Relaxed structures from a DFT study of interstitial H in amorphous InGaZnO4 of low density (5.24 g/cm³)

They can include metastable forms and reference structures, such as a clean host or a free molecule. Learned potentials proposed many of the starting structures, and made any amorphous part.

A periodic cell (24 Ga, 1 H, 24 In, 96 O and 24 Zn atoms, charge +1), relaxed in r2SCAN:
169
Lattice="13.1922 0 0 0 13.1922 0 0 0 13.1922" pbc="T T T"
In 4.568 11.115 0.185
O 9.944 6.697 0.328
Ga 8.226 0.716 0.437
O 11.433 2.76 0.351
O 5.971 8.307 0.374
O 12.151 11.679 0.5
In 11.57 0.531 0.602
O 2.734 12.345 0.713
O 7.17 5.461 0.884
O 0.424 0.782 1.001
Zn 12.712 4.049 1.008
Ga 9.803 3.363 1.063
O 12.859 5.999 1.278
O 8.404 2.265 1.397
O 1.346 9.793 1.526
Zn 7.296 11.178 1.468
In 0.841 11.88 1.528
O 3.308 4.584 1.73
Zn 4.448 6.222 1.677
O 5.477 12.185 1.675
O 8.418 12.692 1.796
In 4.109 0.561 2.009
O 2.759 7.329 2.025
In 10.836 6.548 2.195
Zn 1.043 2.05 2.271
Zn 5.871 8.603 2.297
O 10.294 4.491 2.435
In 1.533 5.681 2.435
O 4.241 9.729 2.449
O 10.959 0.477 2.638
Ga 7.45 5.91 2.61
Ga 2.559 9.027 2.738
O 0.487 3.848 2.772
O 2.787 1.858 2.945
O 5.467 1.976 2.922
O 7.153 9.906 2.913
Zn 7.331 2.404 2.993
O 5.777 6.735 2.982
Zn 4.072 3.345 3.077
O 8.884 6.992 3.11
Ga 9.285 13.183 3.393
O 7.27 4.308 3.521
O 0.118 11.924 3.452
O 3.228 12.394 3.517
O 11.896 7.608 3.655
In 4.971 11.274 3.694
Ga 12.299 0.193 3.89
Zn 8.306 8.735 3.979
O 0.418 1.465 4.184
O 8.678 1.524 4.268
Zn 10.064 4.564 4.348
O 1.327 6.267 4.42
O 1.859 9.302 4.433
O 6.202 12.831 4.392
O 4.149 4.433 4.622
O 9.196 11.763 4.58
Zn 11.415 9.088 4.658
In 2.295 0.536 4.769
Zn 5.074 6.085 4.761
Zn 5.469 1.297 4.947
In 0.106 3.438 4.908
O 11.883 4.978 4.879
Ga 12.767 6.545 4.902
Zn 0.784 10.842 4.933
Ga 7.226 4.174 5.341
O 11.344 0.153 5.401
O 4.281 7.721 5.365
O 9.68 9.168 5.37
O 7.238 8.091 5.476
O 5.562 10.466 5.558
In 7.351 11.591 5.593
O 3.731 1.661 5.726
In 2.279 7.673 5.672
O 8.921 4.797 5.77
O 12.265 10.295 5.83
O 6.733 2.532 5.928
Zn 10.694 11.575 5.868
Ga 8.28 1.526 6.105
Ga 3.493 3.479 6.053
Ga 5.643 8.722 6.055
O 1.433 12.291 6.081
O 1.704 3.869 6.167
O 6.351 5.56 6.191
Zn 8.127 6.545 6.208
O 0.064 7.463 6.48
O 12.466 2.782 6.764
O 7.716 13.183 6.897
In 11.429 1.132 7.208
Ga 9.257 9.075 7.152
O 9.522 2.227 7.334
Zn 12.424 9.153 7.51
O 7.963 10.444 7.474
O 4.4 3.848 7.575
O 2.543 7.139 7.748
O 8.964 7.351 7.731
Zn 0.709 3.435 7.806
O 10.508 12.469 7.758
Zn 6.043 4.786 7.945
O 5.537 8.69 7.935
Ga 1.221 12.169 7.866
Ga 0.805 6.685 8.081
O 10.643 9.666 8.247
Zn 8.596 12.34 8.316
O 13.13 0.238 8.526
O 0.329 10.637 8.55
Ga 9.235 3.413 8.736
O 7.765 4.557 8.808
O 0.234 5.151 8.844
Ga 6.772 9.775 8.778
O 2.787 12.487 8.754
In 4.145 7.655 9.119
O 13.012 7.869 9.127
O 1.857 2.787 9.192
In 11.662 11.554 9.197
O 4.978 5.682 9.449
Zn 2.76 1.061 9.488
In 3.761 3.801 9.501
O 10.334 4.794 9.511
In 8.775 6.362 9.542
O 2.99 9.387 9.63
O 5.987 11.14 9.728
Zn 11.846 6.247 9.868
O 7.907 8.898 9.909
In 3.932 11.211 9.899
O 4.436 1.862 9.992
Zn 9.83 9.329 10.128
O 9.631 2.257 10.199
In 0.971 9.241 10.191
O 8.699 12.418 10.204
Ga 13.079 0.931 10.296
O 12.549 2.643 10.568
O 10.379 7.384 10.593
In 0.815 4.117 10.743
O 11.579 13.118 10.704
Ga 9.808 0.541 10.839
O 11.458 10.24 10.76
O 5.29 7.941 10.952
O 1.512 0.654 11.11
O 2.735 4.707 11.076
Zn 7.075 12.016 11.217
In 10.889 3.661 11.319
In 5.729 5.707 11.428
O 7.707 6.411 11.412
O 12.42 5.321 11.562
O 4.112 12.399 11.622
In 5.396 1.702 11.766
O 1.353 7.805 11.912
In 7.203 8.869 11.945
O 0.822 10.504 11.889
O 5.294 3.761 12.006
O 6.971 0.553 12.295
O 9.168 9.359 12.296
Ga 2.685 0.206 12.401
Ga 10.384 8.044 12.374
Ga 12.181 10.405 12.419
O 9.334 4.112 12.608
Ga 4.424 7.986 12.597
O 9.804 0.601 12.681
Zn 13.064 6.852 12.707
O 3.465 9.516 12.686
O 6.638 10.834 12.709
In 3.364 3.962 12.933
Ga 8.502 5.697 12.932
O 4.253 6.19 12.911
H 1.013 2.484 12.983
O 1.147 3.45 12.991
O 12.004 8.609 13.006
Ga 1.661 9.247 13.007
O 3.716 1.652 13.13

A periodic cell (24 Ga, 1 H, 24 In, 96 O and 24 Zn atoms, charge +1), relaxed in HSE06:
169
Lattice="13.1922 0 0 0 13.1922 0 0 0 13.1922" pbc="T T T"
In 4.566 11.149 0.134
O 9.963 6.668 0.312
Ga 8.235 0.722 0.429
O 11.436 2.75 0.371
O 5.966 8.332 0.359
O 12.168 11.683 0.482
In 11.565 0.523 0.623
O 2.728 12.368 0.703
O 7.187 5.462 0.869
O 0.404 0.777 1.023
Zn 12.72 4.043 1.017
Ga 9.814 3.366 1.063
O 12.866 5.993 1.284
O 8.416 2.269 1.385
O 1.354 9.807 1.519
Zn 7.284 11.183 1.475
In 0.84 11.887 1.517
O 3.296 4.583 1.723
Zn 4.418 6.231 1.672
O 5.443 12.152 1.674
O 8.404 12.703 1.794
In 4.116 0.547 2.022
O 2.728 7.32 2.036
In 10.823 6.539 2.185
Zn 1.055 2.043 2.279
Zn 5.864 8.602 2.291
O 10.305 4.491 2.438
In 1.524 5.673 2.448
O 4.233 9.69 2.527
O 10.96 0.444 2.648
Ga 7.443 5.903 2.594
Ga 2.542 9.018 2.743
O 0.494 3.841 2.786
O 2.798 1.842 2.938
O 5.47 1.964 2.917
O 7.162 9.89 2.897
Zn 7.336 2.407 2.979
O 5.771 6.722 2.966
Zn 4.071 3.338 3.074
O 8.877 6.986 3.077
O 0.133 11.923 3.44
Ga 9.281 13.165 3.393
O 7.276 4.308 3.514
O 3.239 12.4 3.531
O 11.867 7.566 3.669
In 4.954 11.258 3.706
Ga 12.311 0.181 3.889
Zn 8.294 8.71 3.973
O 0.429 1.452 4.192
O 8.678 1.504 4.264
Zn 10.098 4.563 4.36
O 1.326 6.273 4.425
O 1.844 9.283 4.441
O 6.182 12.809 4.395
O 4.15 4.426 4.622
O 9.189 11.757 4.592
Zn 11.39 9.064 4.656
In 2.301 0.527 4.775
Zn 5.087 6.08 4.761
Zn 5.474 1.292 4.945
In 0.123 3.416 4.917
O 11.91 4.95 4.907
Ga 12.769 6.527 4.91
Zn 0.779 10.837 4.93
Ga 7.244 4.172 5.33
O 11.364 0.141 5.402
O 4.279 7.696 5.41
O 9.664 9.126 5.383
O 7.212 8.06 5.458
O 5.576 10.457 5.557
In 7.343 11.599 5.593
O 3.728 1.657 5.716
In 2.28 7.667 5.671
O 8.927 4.811 5.756
O 12.254 10.277 5.812
O 6.754 2.53 5.912
Zn 10.7 11.572 5.87
Ga 8.29 1.52 6.099
Ga 3.5 3.474 6.051
Ga 5.642 8.718 6.058
O 1.438 12.284 6.081
O 1.711 3.857 6.164
O 6.356 5.532 6.194
Zn 8.113 6.542 6.233
O 0.055 7.451 6.486
O 12.483 2.757 6.763
O 7.721 13.182 6.888
In 11.442 1.12 7.198
Ga 9.249 9.069 7.162
O 9.537 2.209 7.332
Zn 12.424 9.165 7.511
O 7.965 10.445 7.468
O 4.392 3.833 7.584
Zn 0.71 3.452 7.804
O 2.535 7.171 7.755
O 8.894 7.369 7.779
O 10.53 12.463 7.764
Zn 6.043 4.762 7.947
O 5.543 8.707 7.939
Ga 1.216 12.181 7.864
Ga 0.804 6.699 8.082
O 10.641 9.655 8.243
Zn 8.612 12.347 8.306
O 13.138 0.25 8.524
O 0.326 10.652 8.565
Ga 9.245 3.389 8.737
O 2.786 12.51 8.735
O 7.78 4.528 8.798
O 0.249 5.166 8.847
Ga 6.766 9.809 8.776
In 4.159 7.665 9.104
O 13.028 7.884 9.136
O 1.857 2.8 9.196
In 11.668 11.556 9.21
O 4.968 5.685 9.447
Zn 2.777 1.077 9.496
In 3.749 3.811 9.498
O 10.343 4.782 9.505
In 8.788 6.31 9.545
O 3.012 9.401 9.631
O 5.968 11.193 9.681
Zn 11.851 6.259 9.878
In 3.931 11.235 9.854
O 4.444 1.895 10.018
O 7.886 8.999 9.956
Zn 9.816 9.32 10.118
O 9.648 2.262 10.207
In 1.012 9.229 10.185
O 8.683 12.467 10.193
Ga 13.09 0.944 10.29
O 12.562 2.652 10.587
O 10.359 7.383 10.59
In 0.818 4.125 10.741
O 11.587 13.137 10.679
Ga 9.821 0.546 10.844
O 11.372 10.296 10.783
O 5.28 7.941 10.942
O 1.517 0.663 11.109
O 2.734 4.689 11.084
Zn 7.056 12.056 11.188
In 10.901 3.666 11.312
In 5.714 5.73 11.422
O 7.704 6.371 11.383
O 12.431 5.325 11.554
O 4.081 12.381 11.595
In 5.419 1.764 11.778
O 1.363 7.815 11.918
O 0.798 10.482 11.861
O 5.297 3.797 12.036
In 7.198 8.912 11.963
O 6.963 0.587 12.299
Ga 2.701 0.226 12.392
Ga 10.37 8.037 12.377
O 9.145 9.329 12.372
Ga 12.165 10.399 12.41
O 9.362 4.111 12.605
Ga 4.424 8.005 12.586
O 9.816 0.587 12.685
Zn 13.072 6.856 12.718
O 3.466 9.527 12.718
O 6.622 10.868 12.684
In 3.363 3.97 12.936
Ga 8.508 5.687 12.911
O 4.25 6.215 12.903
H 1.013 2.489 12.98
O 1.154 3.449 12.997
O 11.996 8.605 12.978
Ga 1.659 9.262 13.002
O 3.738 1.657 13.119

A periodic cell (24 Ga, 24 In, 96 O and 24 Zn atoms), relaxed in r2SCAN:
168
Lattice="13.1922 0 0 0 13.1922 0 0 0 13.1922" pbc="T T T"
In 4.538 11.155 0.149
O 11.437 2.765 0.34
O 9.899 6.708 0.338
Ga 8.212 0.733 0.429
O 5.966 8.337 0.384
O 12.114 11.668 0.501
In 11.569 0.539 0.587
O 2.696 12.329 0.707
Zn 12.831 4.033 0.863
O 7.144 5.477 0.897
O 0.397 0.72 1.055
Ga 9.824 3.368 1.068
O 12.814 6.013 1.293
O 8.41 2.277 1.394
O 1.317 9.776 1.542
Zn 7.258 11.193 1.473
In 0.809 11.856 1.546
Zn 4.455 6.241 1.699
O 5.438 12.174 1.682
O 3.346 4.617 1.772
O 8.379 12.709 1.794
In 4.082 0.572 1.995
O 2.739 7.333 2.015
Zn 1.068 2.099 2.151
In 10.839 6.532 2.188
Zn 5.861 8.621 2.31
In 1.521 5.665 2.4
O 10.232 4.503 2.452
O 4.221 9.71 2.5
O 10.933 0.481 2.624
Ga 7.452 5.919 2.619
O 0.483 3.847 2.763
Ga 2.535 9.014 2.753
O 2.77 1.874 2.94
O 5.461 1.968 2.924
O 7.155 9.915 2.916
Zn 7.322 2.419 2.977
O 5.785 6.757 3.003
Zn 4.075 3.35 3.069
O 8.882 7.001 3.125
Ga 9.268 13.19 3.383
O 7.241 4.315 3.522
O 0.059 11.886 3.463
O 3.186 12.4 3.505
O 11.876 7.595 3.675
In 4.924 11.283 3.704
Ga 12.285 0.199 3.864
Zn 8.303 8.741 3.981
O 0.404 1.462 4.154
O 8.659 1.529 4.262
Zn 10.067 4.56 4.364
O 1.328 6.263 4.399
O 6.167 12.827 4.399
O 1.839 9.298 4.452
O 4.166 4.412 4.639
O 9.176 11.773 4.573
In 2.263 0.555 4.75
Zn 11.415 9.073 4.68
Zn 5.057 6.079 4.759
Zn 5.451 1.308 4.939
In 0.124 3.426 4.893
O 11.886 4.959 4.888
Ga 12.771 6.526 4.897
Zn 0.766 10.843 4.945
Ga 7.21 4.175 5.34
O 11.331 0.15 5.384
O 4.268 7.709 5.382
O 9.672 9.196 5.376
O 7.241 8.117 5.499
O 5.541 10.465 5.559
In 7.332 11.589 5.582
O 3.71 1.654 5.723
In 2.261 7.659 5.678
O 8.907 4.798 5.772
O 6.722 2.532 5.929
O 12.254 10.286 5.853
Zn 10.683 11.571 5.855
Ga 8.269 1.524 6.099
Ga 3.477 3.471 6.058
Ga 5.628 8.722 6.059
O 1.415 12.301 6.075
O 1.693 3.874 6.193
O 6.346 5.57 6.187
Zn 8.117 6.549 6.208
O 0.061 7.44 6.482
O 12.474 2.776 6.758
O 7.705 13.181 6.889
In 11.431 1.129 7.19
Ga 9.236 9.08 7.155
O 9.517 2.221 7.325
Zn 12.412 9.154 7.53
O 7.944 10.453 7.475
O 4.404 3.838 7.569
O 8.948 7.355 7.735
O 10.501 12.47 7.749
Zn 0.679 3.451 7.848
O 2.531 7.142 7.758
Zn 6.039 4.79 7.939
O 5.514 8.707 7.939
Ga 1.214 12.184 7.862
Ga 0.795 6.675 8.095
O 10.622 9.671 8.25
Zn 8.591 12.343 8.309
O 13.112 0.242 8.521
O 0.326 10.651 8.56
Ga 9.229 3.41 8.725
O 2.799 12.501 8.716
O 7.759 4.548 8.795
Ga 6.749 9.793 8.78
O 0.218 5.158 8.878
In 4.131 7.656 9.127
O 13.002 7.885 9.119
O 1.835 2.772 9.221
In 11.662 11.574 9.199
O 5.013 5.709 9.419
Zn 2.762 1.059 9.5
In 3.729 3.811 9.475
O 10.316 4.795 9.496
In 8.756 6.353 9.542
O 2.979 9.394 9.64
O 5.963 11.161 9.724
Zn 11.835 6.234 9.861
O 7.884 8.916 9.909
In 3.906 11.229 9.899
O 4.43 1.883 10.001
Zn 9.815 9.332 10.125
O 9.612 2.267 10.197
In 0.962 9.241 10.201
O 8.676 12.44 10.197
Ga 13.074 0.968 10.289
O 12.54 2.679 10.538
O 10.358 7.386 10.58
O 11.568 13.147 10.694
Ga 9.796 0.553 10.835
O 11.434 10.26 10.755
In 0.835 4.123 10.873
O 2.768 4.836 10.969
O 5.271 7.956 10.963
O 1.492 0.574 11.067
Zn 7.049 12.053 11.21
In 10.879 3.671 11.315
In 5.687 5.713 11.42
O 7.679 6.398 11.408
O 12.36 5.344 11.567
O 4.066 12.421 11.615
In 5.345 1.735 11.802
O 1.333 7.803 11.921
In 7.186 8.889 11.945
O 0.797 10.493 11.9
O 5.236 3.788 12.055
O 6.942 0.583 12.298
O 9.155 9.358 12.288
Ga 2.619 0.24 12.427
Ga 10.361 8.029 12.368
Ga 12.153 10.399 12.419
O 9.327 4.116 12.616
Ga 4.415 8.01 12.615
O 9.789 0.597 12.677
Zn 13.048 6.84 12.72
O 3.442 9.527 12.709
O 6.616 10.858 12.697
In 3.28 4.075 12.922
Ga 8.472 5.689 12.934
O 4.24 6.221 12.928
O 1.221 3.725 12.978
O 11.978 8.604 12.994
Ga 1.639 9.24 13.021
O 3.697 1.625 13.163

A periodic cell (24 Ga, 1 H, 24 In, 96 O and 24 Zn atoms, charge -1), relaxed in r2SCAN:
169
Lattice="13.1922 0 0 0 13.1922 0 0 0 13.1922" pbc="T T T"
O 3.683 1.814 0.064
Ga 8.289 0.747 0.374
O 11.553 2.663 0.425
O 9.937 6.788 0.409
O 6.129 8.268 0.4
In 11.66 0.466 0.48
O 2.738 12.576 0.518
O 12.332 11.63 0.614
Zn 12.964 3.953 0.787
O 7.224 5.391 0.909
O 0.586 0.799 1.055
Ga 9.974 3.307 1.141
O 12.913 5.928 1.231
O 8.541 2.238 1.425
Zn 7.239 11.187 1.438
O 1.466 9.8 1.549
In 1.063 11.884 1.649
Zn 4.431 6.242 1.718
O 5.385 12.101 1.678
O 8.399 12.699 1.731
O 3.314 4.596 1.768
In 4.116 0.572 1.957
O 2.72 7.282 2.058
In 10.917 6.452 2.202
Zn 5.955 8.599 2.311
Zn 1.06 2.13 2.364
O 10.344 4.449 2.532
In 1.521 5.632 2.497
O 11.008 0.446 2.569
Ga 7.479 5.876 2.63
O 4.287 9.549 2.68
O 0.434 3.858 2.848
Ga 2.573 8.953 2.808
O 5.494 1.96 2.904
Zn 7.363 2.402 2.94
O 7.247 9.903 2.898
O 2.815 1.828 2.994
O 5.806 6.703 2.987
Zn 4.094 3.33 3.069
O 8.941 6.919 3.145
Ga 9.306 13.188 3.295
O 3.064 12.319 3.402
O 7.275 4.275 3.543
O 0.118 11.909 3.488
O 11.953 7.502 3.692
In 4.855 11.246 3.7
Ga 12.27 0.169 3.913
Zn 8.382 8.7 3.943
O 0.42 1.426 4.192
O 8.674 1.484 4.243
Zn 10.075 4.551 4.416
O 9.206 11.742 4.448
O 6.084 12.78 4.378
O 1.357 6.229 4.489
O 1.827 9.257 4.481
O 4.113 4.388 4.64
Zn 5.061 6.031 4.737
Zn 11.502 9.02 4.653
In 2.301 0.5 4.774
Zn 5.474 1.298 4.931
In 0.034 3.33 5.019
O 11.88 4.922 5.048
Ga 12.801 6.463 4.986
Zn 0.795 10.835 4.968
O 9.752 9.183 5.336
O 11.346 0.181 5.445
Ga 7.227 4.131 5.362
O 4.278 7.661 5.373
O 7.263 8.032 5.385
O 5.576 10.412 5.546
In 7.367 11.53 5.462
O 3.734 1.629 5.736
In 2.288 7.65 5.734
Zn 10.688 11.546 5.741
O 8.916 4.741 5.823
O 12.293 10.251 5.831
O 6.739 2.483 5.928
Ga 5.678 8.654 5.994
Ga 8.294 1.472 6.091
Ga 3.453 3.446 6.085
O 1.525 12.237 6.117
O 1.654 3.783 6.228
O 6.349 5.543 6.159
Zn 8.13 6.521 6.213
O 0.09 7.419 6.545
O 7.723 13.092 6.793
O 12.438 2.608 6.87
Ga 9.393 9.066 7.136
In 11.325 1.013 7.431
O 9.443 2.184 7.409
O 8.024 10.349 7.409
Zn 12.51 9.11 7.532
O 4.351 3.925 7.583
O 10.416 12.227 7.579
O 9.068 7.338 7.658
O 2.567 7.138 7.807
Zn 0.64 3.365 7.898
Zn 5.994 4.862 7.942
O 5.642 8.502 7.875
Ga 1.301 12.12 7.913
Ga 0.845 6.628 8.153
O 10.74 9.576 8.319
Zn 8.545 12.235 8.271
O 0.406 10.548 8.538
O 0.023 0.067 8.663
Ga 9.142 3.495 8.721
O 7.747 4.712 8.735
Ga 6.878 9.598 8.697
O 2.853 12.512 8.777
O 0.205 5.115 8.874
In 11.686 11.565 9.078
O 1.871 2.812 9.237
In 4.208 7.649 9.156
O 13.095 7.84 9.205
In 3.757 3.83 9.541
O 10.317 4.849 9.481
O 5.003 5.704 9.495
In 8.8 6.473 9.541
O 3.117 9.412 9.629
O 6.082 10.944 9.601
O 11.076 0.392 9.745
Zn 2.705 1.045 9.666
In 4.081 11.259 9.794
O 4.423 1.888 9.934
Zn 11.896 6.195 9.9
O 8.014 8.743 9.867
O 8.378 12.602 10.112
In 1.116 9.209 10.184
Zn 9.936 9.361 10.191
O 9.276 2.495 10.312
Ga 12.87 0.851 10.469
O 12.461 2.653 10.484
O 10.47 7.395 10.624
Ga 9.526 0.703 10.695
In 0.846 3.965 10.844
O 11.375 10.588 10.847
O 5.382 7.963 10.985
O 2.7 4.827 11.053
O 1.468 0.772 11.17
Zn 6.823 12.136 11.175
In 10.845 3.681 11.253
O 7.777 6.347 11.442
O 4.674 12.511 11.374
In 5.789 5.692 11.474
O 12.47 5.273 11.613
In 5.228 1.607 11.764
H 12.364 0.151 11.873
O 5.23 3.752 11.931
In 7.251 8.942 11.919
O 0.898 10.468 11.854
O 1.48 7.804 11.953
O 9.234 9.376 12.236
O 6.925 0.667 12.377
Ga 10.442 8.05 12.401
Ga 12.285 10.453 12.429
O 9.82 0.583 12.538
O 9.536 4.18 12.748
Zn 13.164 6.838 12.681
Ga 4.554 8.05 12.651
O 6.644 10.853 12.69
O 3.575 9.577 12.763
Ga 1.933 1.086 12.906
O 1.323 3.215 12.942
In 3.348 4.067 12.924
O 4.311 6.248 12.948
O 12.089 8.628 12.923
Ga 8.565 5.694 12.982
Ga 1.763 9.268 13.018
In 4.519 11.398 13.136

A periodic cell (24 Ga, 1 H, 24 In, 96 O and 24 Zn atoms, charge -1), relaxed in HSE06:
169
Lattice="13.1922 0 0 0 13.1922 0 0 0 13.1922" pbc="T T T"
O 3.677 1.796 0.071
Ga 8.288 0.759 0.371
O 9.938 6.77 0.391
O 6.131 8.282 0.371
In 11.654 0.469 0.487
O 11.564 2.639 0.505
O 2.728 12.561 0.538
O 12.318 11.628 0.594
Zn 12.966 3.946 0.81
O 7.244 5.382 0.898
O 0.586 0.79 1.05
Ga 9.981 3.307 1.152
O 12.913 5.926 1.24
O 8.537 2.251 1.414
Zn 7.241 11.198 1.432
O 1.472 9.803 1.537
In 1.027 11.871 1.615
Zn 4.41 6.248 1.701
O 5.372 12.098 1.667
O 8.401 12.711 1.727
O 3.305 4.6 1.761
In 4.115 0.558 1.981
O 2.704 7.28 2.071
In 10.896 6.452 2.191
Zn 5.948 8.599 2.287
Zn 1.066 2.116 2.37
O 10.338 4.461 2.536
In 1.517 5.631 2.501
O 11.016 0.404 2.578
Ga 7.476 5.874 2.613
O 4.286 9.547 2.698
Ga 2.573 8.957 2.803
O 5.49 1.952 2.906
Zn 7.361 2.409 2.933
O 0.456 3.852 2.862
O 7.244 9.896 2.875
O 2.819 1.816 2.995
O 5.802 6.697 2.962
Zn 4.086 3.327 3.069
O 8.929 6.931 3.109
Ga 9.308 13.175 3.298
O 3.123 12.334 3.443
O 7.268 4.282 3.537
O 0.154 11.919 3.477
O 11.921 7.463 3.707
In 4.882 11.237 3.699
Ga 12.285 0.159 3.914
Zn 8.364 8.693 3.94
O 0.431 1.416 4.201
O 8.684 1.475 4.238
Zn 10.114 4.543 4.431
O 6.099 12.77 4.382
O 1.355 6.237 4.485
O 1.833 9.248 4.479
O 9.198 11.744 4.467
O 4.116 4.386 4.642
Zn 11.475 9 4.65
Zn 5.074 6.033 4.73
In 2.311 0.489 4.782
Zn 5.478 1.29 4.93
In 0.061 3.312 5.029
Ga 12.804 6.447 4.989
Zn 0.801 10.832 4.968
O 11.911 4.893 5.07
O 9.736 9.165 5.347
O 11.37 0.168 5.449
Ga 7.235 4.135 5.351
O 4.279 7.653 5.392
O 7.245 8.013 5.376
O 5.6 10.41 5.54
In 7.367 11.548 5.484
O 3.732 1.627 5.729
In 2.293 7.646 5.722
O 8.916 4.753 5.803
O 12.289 10.238 5.805
Zn 10.695 11.546 5.751
O 6.756 2.485 5.912
Ga 5.677 8.656 5.995
Ga 8.303 1.475 6.082
Ga 3.462 3.442 6.082
O 1.527 12.236 6.124
O 1.666 3.778 6.23
O 6.348 5.525 6.162
Zn 8.118 6.519 6.229
O 0.086 7.414 6.539
O 7.731 13.106 6.799
O 12.463 2.582 6.871
Ga 9.382 9.066 7.144
In 11.334 1.008 7.422
O 9.46 2.188 7.392
O 8.025 10.355 7.419
Zn 12.51 9.124 7.527
O 4.346 3.903 7.592
O 10.433 12.236 7.592
O 9.026 7.352 7.684
O 2.564 7.163 7.798
Zn 0.643 3.385 7.902
Zn 5.987 4.847 7.946
O 5.638 8.522 7.877
Ga 1.3 12.125 7.918
Ga 0.847 6.644 8.144
O 10.737 9.578 8.309
Zn 8.553 12.249 8.275
O 0.404 10.554 8.543
O 0.02 0.056 8.679
Ga 9.142 3.49 8.707
O 7.753 4.704 8.719
Ga 6.873 9.613 8.702
O 2.851 12.514 8.781
O 0.221 5.132 8.869
In 4.214 7.656 9.143
In 11.695 11.576 9.088
O 13.108 7.852 9.202
O 1.856 2.811 9.255
In 3.728 3.83 9.531
O 10.318 4.853 9.459
O 4.981 5.702 9.497
In 8.796 6.455 9.542
O 3.122 9.415 9.638
O 6.07 10.972 9.574
Zn 2.711 1.045 9.689
O 11.083 0.401 9.75
In 4.079 11.262 9.783
Zn 11.905 6.21 9.892
O 7.997 8.773 9.887
O 4.415 1.915 9.975
O 8.372 12.636 10.112
In 1.127 9.208 10.179
Zn 9.93 9.356 10.184
O 9.289 2.503 10.299
Ga 12.868 0.859 10.48
O 12.462 2.658 10.527
O 10.453 7.391 10.618
Ga 9.536 0.713 10.698
O 11.355 10.601 10.841
In 0.846 3.964 10.866
O 5.383 7.966 10.964
O 2.705 4.8 11.063
O 1.462 0.77 11.184
In 10.842 3.707 11.216
Zn 6.804 12.165 11.162
O 7.769 6.283 11.415
O 4.654 12.502 11.369
In 5.768 5.69 11.469
O 12.473 5.283 11.594
In 5.233 1.644 11.791
O 0.882 10.457 11.842
H 12.356 0.141 11.881
In 7.248 8.979 11.918
O 5.236 3.766 11.993
O 1.472 7.815 11.951
O 9.226 9.366 12.245
O 6.914 0.687 12.383
Ga 10.428 8.043 12.395
Ga 12.27 10.445 12.414
O 9.819 0.595 12.541
Ga 4.561 8.064 12.624
O 9.58 4.175 12.746
Zn 13.163 6.84 12.691
O 6.636 10.872 12.675
O 3.58 9.585 12.767
Ga 1.942 1.054 12.916
In 3.339 4.053 12.932
O 4.308 6.271 12.931
O 12.071 8.627 12.908
O 1.323 3.232 12.953
Ga 8.57 5.669 12.961
Ga 1.768 9.275 13.006
In 4.514 11.409 13.128
